Relaxed structures: Pm-3m NdCd(111) on Fddd TiSi2(010)

3 cells of NdCd(111) on 4 of TiSi2(010), with [11-2] along [100]; the film is strained by +4.9% and +2.0% in the plane and −2.6% along its normal. The learned potential PET-MAD placed the film on the substrate, for up to three pairs of terminations. DFT then relaxed up to 6 Å on each side of the interface, with the rest of the substrate held and the rest of the film rigid, and the same atoms of each slab alone.

The interface (18 Cd, 18 Nd, 48 Si and 24 Ti atoms), relaxed in r2SCAN+rVV10:
108
Lattice="9.5545 0 0 4.7772 8.5082 0 0 0 38.4" pbc="T T F"
Si 3.573 2.115 7.071
Si 8.35 2.115 7.071
Si 5.962 6.37 7.071
Si 10.739 6.37 7.071
Ti 2.394 4.252 7.604
Ti 7.171 4.252 7.604
Ti 4.782 8.506 7.604
Ti 9.56 8.506 7.604
Si 5.971 2.13 8.346
Si 10.749 2.13 8.346
Si 8.36 6.384 8.346
Si 13.137 6.384 8.346
Si 2.391 0.001 8.75
Si 7.168 0.001 8.75
Si 4.779 4.255 8.75
Si 9.556 4.255 8.75
Ti 3.581 2.128 9.678
Ti 8.358 2.128 9.678
Ti 5.969 6.383 9.678
Ti 10.746 6.383 9.678
Si 4.777 0.001 10.361
Si 9.554 0.001 10.361
Si 7.165 4.255 10.361
Si 11.942 4.255 10.361
Si 5.968 2.126 10.918
Si 10.745 2.126 10.918
Si 8.357 6.38 10.918
Si 13.134 6.38 10.918
Ti 2.389 0.001 11.651
Ti 7.166 0.001 11.651
Ti 4.778 4.255 11.651
Ti 9.555 4.255 11.651
Si 3.583 2.127 12.376
Si 8.36 2.127 12.376
Si 5.971 6.381 12.376
Si 10.749 6.381 12.376
Si 0 0 12.997
Si 4.777 0 12.997
Si 2.389 4.254 12.997
Si 7.166 4.254 12.997
Ti 5.961 2.138 13.739
Ti 3.586 6.377 13.741
Ti 1.192 2.124 13.768
Ti 8.367 6.383 13.793
Si 7.158 0.012 14.298
Si 4.764 4.251 14.449
Si 9.564 4.253 14.445
Si 7.17 8.502 14.479
Si 8.36 2.143 15.028
Si 5.971 6.374 15.027
Si 3.553 2.121 15.091
Si 10.749 6.373 15.055
Ti 0.016 0.009 15.8
Ti 7.172 4.259 15.839
Ti 11.943 4.255 15.783
Ti 9.543 8.496 15.838
Si 5.864 2.2 16.445
Si 3.637 6.335 16.567
Si 10.694 2.175 16.706
Si 8.418 6.366 16.663
Si 11.998 8.426 16.678
Si 2.333 0.102 17.081
Si 4.817 4.246 17.111
Si 9.555 4.264 17.128
Ti 8.121 2.092 17.711
Ti 5.978 6.445 17.699
Ti 3.598 2.155 17.842
Ti 10.892 6.453 17.83
Si 5.787 0.669 18.388
Si 11.653 4.066 18.416
Si 13.736 8.185 18.496
Si 7.345 4.528 18.634
Nd 8.444 7.582 19.483
Nd 4.16 5.443 19.785
Nd 9.547 2.738 19.863
Cd 5.811 2.642 20.17
Cd 10.617 5.542 20.778
Cd 5.732 8.182 20.797
Nd 11.971 8.425 21.094
Nd 2.83 2.488 21.621
Nd 7.244 5.116 21.654
Cd 8.922 8.042 22.775
Cd 8.938 2.335 22.894
Cd 3.983 5.529 22.884
Nd 5.715 2.437 23.759
Nd 10.454 5.277 23.868
Nd 5.701 8.13 23.867
Cd 2.485 2.45 24.899
Cd 7.262 5.286 24.899
Cd 12.039 8.122 24.899
Nd 8.854 2.45 25.973
Nd 4.077 5.286 25.973
Nd 8.854 8.122 25.973
Cd 5.652 2.452 27.152
Cd 10.429 5.288 27.152
Cd 5.652 8.124 27.152
Nd 2.444 2.444 28.146
Nd 7.221 5.28 28.146
Nd 11.999 8.116 28.146
Cd 8.805 2.444 29.514
Cd 4.028 5.28 29.514
Cd 8.805 8.117 29.514
Nd 5.594 2.441 30.408
Nd 10.371 5.277 30.408
Nd 5.594 8.113 30.408
Cd 2.363 2.441 31.255
Cd 7.14 5.277 31.255
Cd 11.917 8.113 31.255

The strained slab of Pm-3m NdCd(111) alone (18 Cd and 18 Nd atoms), relaxed in r2SCAN+rVV10:
36
Lattice="9.5545 0 0 4.7772 8.5082 0 0 0 25.6" pbc="T T F"
Nd 8.947 2.512 7.092
Nd 4.175 5.349 7.092
Nd 8.949 8.186 7.092
Cd 5.758 2.493 7.938
Cd 10.536 5.329 7.938
Cd 5.758 8.167 7.939
Nd 2.531 2.504 9.085
Nd 7.309 5.339 9.085
Nd 12.085 8.173 9.085
Cd 8.872 2.515 10.195
Cd 4.095 5.351 10.195
Cd 8.872 8.187 10.195
Nd 5.66 2.506 11.229
Nd 10.437 5.342 11.23
Nd 5.66 8.178 11.229
Cd 2.427 2.515 12.311
Cd 7.204 5.351 12.311
Cd 11.981 8.187 12.311
Nd 8.797 2.515 13.386
Nd 4.019 5.351 13.386
Nd 8.797 8.187 13.386
Cd 5.594 2.517 14.565
Cd 10.371 5.353 14.565
Cd 5.594 8.189 14.565
Nd 2.386 2.509 15.558
Nd 7.164 5.345 15.558
Nd 11.941 8.181 15.558
Cd 8.748 2.509 16.927
Cd 3.97 5.346 16.927
Cd 8.748 8.181 16.927
Nd 5.536 2.506 17.821
Nd 10.313 5.342 17.821
Nd 5.536 8.178 17.821
Cd 2.305 2.506 18.668
Cd 7.082 5.342 18.668
Cd 11.859 8.178 18.668

The interface (18 Cd, 18 Nd, 48 Si and 24 Ti atoms), relaxed in r2SCAN+rVV10:
108
Lattice="9.5545 0 0 4.7772 8.5082 0 0 0 38.4" pbc="T T F"
Si 3.573 2.115 7.022
Si 8.35 2.115 7.022
Si 5.962 6.37 7.022
Si 10.739 6.37 7.022
Ti 2.394 4.252 7.556
Ti 7.171 4.252 7.556
Ti 4.782 8.506 7.556
Ti 9.56 8.506 7.556
Si 5.971 2.13 8.298
Si 10.749 2.13 8.298
Si 8.36 6.384 8.298
Si 13.137 6.384 8.298
Si 2.391 0.001 8.702
Si 7.168 0.001 8.702
Si 4.779 4.255 8.702
Si 9.556 4.255 8.702
Ti 3.581 2.128 9.63
Ti 8.358 2.128 9.63
Ti 5.969 6.383 9.63
Ti 10.746 6.383 9.63
Si 4.777 0.001 10.313
Si 9.554 0.001 10.313
Si 7.165 4.255 10.313
Si 11.942 4.255 10.313
Si 5.968 2.126 10.87
Si 10.745 2.126 10.87
Si 8.357 6.38 10.87
Si 13.134 6.38 10.87
Ti 2.389 0.001 11.603
Ti 7.166 0.001 11.603
Ti 4.778 4.255 11.603
Ti 9.555 4.255 11.603
Si 3.583 2.127 12.327
Si 8.36 2.127 12.327
Si 5.971 6.381 12.327
Si 10.749 6.381 12.327
Si 0 0 12.949
Si 4.777 0 12.949
Si 2.389 4.254 12.949
Si 7.166 4.254 12.949
Ti 1.203 2.128 13.692
Ti 5.971 2.133 13.725
Ti 8.359 6.368 13.701
Ti 13.125 6.391 13.725
Si 2.404 0.002 14.367
Si 7.158 0.005 14.407
Si 4.757 4.26 14.411
Si 9.584 4.259 14.394
Si 3.583 2.126 15.004
Si 8.377 2.135 15.005
Si 5.97 6.377 14.993
Si 10.731 6.397 15.006
Ti 0.009 0.004 15.646
Ti 7.18 4.257 15.624
Ti 11.943 4.287 15.761
Ti 9.553 8.507 15.836
Si 1.23 2.127 16.487
Si 6.008 2.152 16.547
Si 8.338 6.334 16.559
Si 13.114 6.432 16.637
Si 7.153 8.44 16.945
Si 4.721 4.22 17.019
Si 9.611 4.282 17.119
Si 7.183 0.052 17.191
Ti 3.557 2.044 17.73
Ti 8.466 2.148 17.741
Ti 5.927 6.328 17.718
Ti 10.71 6.473 17.708
Si 0.094 0.027 18.173
Si 6.996 4.156 18.153
Si 4.855 0.006 18.667
Si 10.712 2.211 19.091
Cd 2.833 4.641 19.113
Cd 6.366 2.156 19.74
Cd 7.05 7.868 19.791
Nd 8.899 4.831 20.148
Nd 12.66 7.773 20.273
Nd 3.475 2.019 20.918
Cd 5.312 4.904 21.081
Cd 9.796 1.911 21.661
Cd 9.704 7.648 21.664
Nd 11.652 4.955 22.611
Nd 6.643 2.154 22.821
Nd 6.536 7.545 22.81
Cd 8.416 4.874 23.659
Cd 12.982 7.767 23.784
Cd 3.418 1.995 23.997
Nd 9.833 2.046 24.84
Nd 5.056 4.882 24.84
Nd 9.833 7.718 24.84
Cd 6.648 2.046 25.915
Cd 11.425 4.882 25.915
Cd 6.648 7.718 25.915
Nd 3.429 2.037 27.082
Nd 8.206 4.873 27.082
Nd 12.983 7.709 27.082
Cd 9.765 2.041 28.143
Cd 4.988 4.877 28.143
Cd 9.765 7.713 28.143
Nd 6.535 2.025 29.291
Nd 11.312 4.861 29.291
Nd 6.535 7.697 29.291
Cd 3.302 2.025 30.398
Cd 8.079 4.861 30.398
Cd 12.857 7.697 30.398
Nd 9.64 2.015 31.303
Nd 4.863 4.851 31.303
Nd 9.64 7.687 31.303

The strained slab of Pm-3m NdCd(111) alone (18 Cd and 18 Nd atoms), relaxed in r2SCAN+rVV10:
36
Lattice="9.5545 0 0 4.7772 8.5082 0 0 0 25.6" pbc="T T F"
Cd 6.828 2.031 7.081
Cd 11.605 4.867 7.081
Cd 6.828 7.703 7.081
Nd 3.591 2.039 7.961
Nd 8.369 4.875 7.961
Nd 13.146 7.711 7.961
Cd 9.935 2.036 8.789
Cd 5.157 4.872 8.789
Cd 9.935 7.708 8.789
Nd 6.737 2.044 10.099
Nd 11.514 4.88 10.099
Nd 6.737 7.716 10.099
Cd 3.534 2.05 11.163
Cd 8.312 4.886 11.163
Cd 13.089 7.722 11.163
Nd 9.889 2.043 12.206
Nd 5.112 4.879 12.206
Nd 9.889 7.715 12.206
Cd 6.705 2.043 13.281
Cd 11.482 4.879 13.281
Cd 6.705 7.715 13.281
Nd 3.485 2.035 14.448
Nd 8.262 4.871 14.448
Nd 13.039 7.707 14.448
Cd 9.822 2.039 15.508
Cd 5.044 4.875 15.508
Cd 9.822 7.711 15.508
Nd 6.591 2.023 16.656
Nd 11.368 4.859 16.656
Nd 6.591 7.695 16.656
Cd 3.358 2.022 17.764
Cd 8.136 4.859 17.764
Cd 12.913 7.695 17.764
Nd 9.696 2.012 18.669
Nd 4.919 4.848 18.669
Nd 9.696 7.684 18.669
